Relaxed surfaces of ScF3 (P6/mmm)

Miller indices refer to the conventional cell with roughly a = 7.8 Å, c = 4.0 Å. A slab's termination, or an adsorbate's site, needn't be the most stable one. Unless it was free, the lattice is the bulk crystal's, which may come from another functional.

A (10-10) slab (36 F and 12 Sc atoms), relaxed in r2SCAN:
48
Lattice="7.8328 0 0 0 8.0621 0 0 0 28.4668" pbc="T T F"
F 3.916 6.132 6.588
Sc 3.916 6.131 8.399
F 2.576 4.744 9.057
F 5.257 4.744 9.057
F 2.576 7.518 9.057
F 5.257 7.518 9.057
F 0 0.048 10.369
F 0 4.152 10.37
F 1.99 2.1 10.576
F 5.842 2.1 10.576
Sc 1.956 0.076 10.877
Sc 5.877 0.076 10.877
Sc 1.956 4.123 10.877
Sc 5.877 4.123 10.877
F 1.924 6.131 11.263
F 5.909 6.131 11.263
F 3.916 0.149 11.366
F 3.916 4.051 11.367
F 1.393 0.329 12.793
F 6.44 0.329 12.793
F 1.393 3.872 12.794
F 6.44 3.872 12.794
F 0 6.131 13.936
Sc 0 0.085 14.233
Sc 0 4.116 14.234
F 0 2.1 14.531
F 1.393 4.36 15.673
F 6.44 4.36 15.673
F 1.393 7.903 15.673
F 6.44 7.903 15.673
F 3.916 0.019 17.1
F 3.916 4.18 17.101
F 1.924 2.1 17.204
F 5.909 2.1 17.204
Sc 1.956 0.092 17.59
Sc 5.877 0.092 17.59
Sc 1.956 4.107 17.59
Sc 5.877 4.107 17.59
F 1.99 6.131 17.89
F 5.842 6.131 17.89
F 0 0.121 18.097
F 0 4.079 18.098
F 2.576 0.713 19.409
F 5.257 0.713 19.409
F 2.576 3.487 19.41
F 5.257 3.487 19.41
Sc 3.916 2.1 20.068
F 3.916 2.101 21.879

A (0001) slab (54 F and 18 Sc atoms), relaxed in r2SCAN with the first 30 atoms held:
72
Lattice="7.8328 0 0 0 13.5668 0 0 0 26.9931" pbc="T T F"
F 3.916 0 11.481
F 1.958 3.392 11.481
F 5.875 3.392 11.481
F 0 6.783 11.481
F 1.958 10.175 11.481
F 5.875 10.175 11.481
Sc 3.916 0 13.497
F 2.516 1.452 13.497
F 5.317 1.452 13.497
F 0 2.905 13.497
Sc 1.958 3.392 13.497
Sc 5.875 3.392 13.497
F 3.916 3.878 13.497
F 1.401 5.331 13.497
F 6.432 5.331 13.497
Sc 0 6.783 13.497
F 1.401 8.236 13.497
F 6.432 8.236 13.497
F 3.916 9.688 13.497
Sc 1.958 10.175 13.497
Sc 5.875 10.175 13.497
F 0 10.662 13.497
F 2.516 12.114 13.497
F 5.317 12.114 13.497
F 3.916 0 15.512
F 1.958 3.392 15.512
F 5.875 3.392 15.512
F 0 6.783 15.512
F 1.958 10.175 15.512
F 5.875 10.175 15.512
F 1.958 3.392 7.497
F 1.958 10.175 7.488
F 5.875 10.175 7.497
F 5.267 1.515 9.161
F 6.482 5.268 9.161
Sc 1.958 3.392 9.335
F 1.37 8.153 9.342
Sc 1.958 10.175 9.321
Sc 5.875 10.175 9.331
F 2.546 12.197 9.342
F 2.579 1.44 9.419
F 7.774 2.875 9.42
F 3.975 3.909 9.42
F 1.337 5.343 9.419
F 6.412 8.136 9.377
F 5.337 12.215 9.377
Sc 5.875 3.392 9.549
Sc 7.828 6.807 9.55
F 3.915 9.73 9.572
F 0.001 10.621 9.572
Sc 3.921 13.543 9.55
Sc 1.958 3.392 17.443
Sc 1.958 10.175 17.441
Sc 5.875 10.175 17.441
F 5.322 1.438 17.478
F 6.427 5.345 17.478
F 1.45 8.287 17.501
F 6.375 8.29 17.509
F 2.466 12.063 17.501
F 5.374 12.06 17.509
F 0.058 2.904 17.613
F 3.858 3.879 17.613
Sc 3.935 0.023 17.655
F 2.497 1.492 17.68
Sc 5.875 3.392 17.675
F 1.419 5.291 17.68
Sc 7.814 6.76 17.655
F 3.916 9.767 17.831
F 0 10.583 17.831
F 5.875 3.392 19.51
F 7.822 7.035 19.475
F 3.927 13.316 19.475

A (10-12) slab (54 F and 18 Sc atoms), relaxed in r2SCAN with the first 30 atoms held:
72
Lattice="7.8328 0 0 0 14.153 0 0 0 26.4922" pbc="T T F"
F 0 11.368 11.175
F 1.958 3.825 11.314
F 5.875 3.825 11.314
Sc 1.958 10.902 11.314
Sc 5.875 10.902 11.314
F 3.916 10.435 11.453
F 1.401 9.043 11.866
F 6.432 9.043 11.866
F 3.916 0.574 12.28
Sc 0 7.651 12.28
F 1.401 6.258 12.694
F 6.432 6.258 12.694
F 3.916 4.866 13.108
Sc 1.958 4.399 13.246
Sc 5.875 4.399 13.246
F 1.958 11.476 13.246
F 5.875 11.476 13.246
F 0 3.933 13.385
F 2.516 2.54 13.798
F 5.317 2.54 13.798
Sc 3.916 1.148 14.212
F 0 8.225 14.212
F 2.516 13.909 14.626
F 5.317 13.909 14.626
F 0 12.516 15.04
F 1.958 4.973 15.178
F 5.875 4.973 15.178
Sc 1.958 12.05 15.178
Sc 5.875 12.05 15.178
F 3.916 11.583 15.317
F 4.037 9.388 6.839
F 0.012 7.393 7.173
F 1.869 2.964 7.468
F 6.095 4.769 8.352
Sc 7.202 6.435 8.574
Sc 4.196 9.17 8.614
F 3.776 13.241 8.581
F 5.327 7.516 8.805
F 0.869 5.153 8.987
Sc 1.783 3.251 9.277
F 3.819 3.722 9.313
F 5.628 10.27 9.382
F 7.628 2.703 9.47
Sc 5.702 3.161 9.488
F 2.524 9.863 9.475
F 5.223 1.297 9.686
F 2.431 1.412 9.899
Sc 3.779 14.074 10.227
F 7.7 7.246 10.307
F 5.258 12.73 10.845
F 2.353 12.755 10.84
F 1.341 10.222 15.647
F 6.269 10.197 15.652
F 3.783 1.553 16.185
Sc 7.695 8.878 16.265
F 6.348 7.387 16.593
F 1.306 7.502 16.806
Sc 1.786 5.638 17.004
F 3.711 6.096 17.023
F 6.44 13.088 17.017
F 1.711 12.681 17.11
F 7.735 5.077 17.179
Sc 5.699 5.547 17.215
F 4.785 3.646 17.505
F 1.411 1.283 17.687
Sc 3.285 2.364 17.919
F 7.693 9.711 17.911
Sc 0.279 13.782 17.878
F 2.179 4.029 18.14
F 5.785 5.835 19.024
F 3.929 1.405 19.319
F 0.121 13.564 19.653
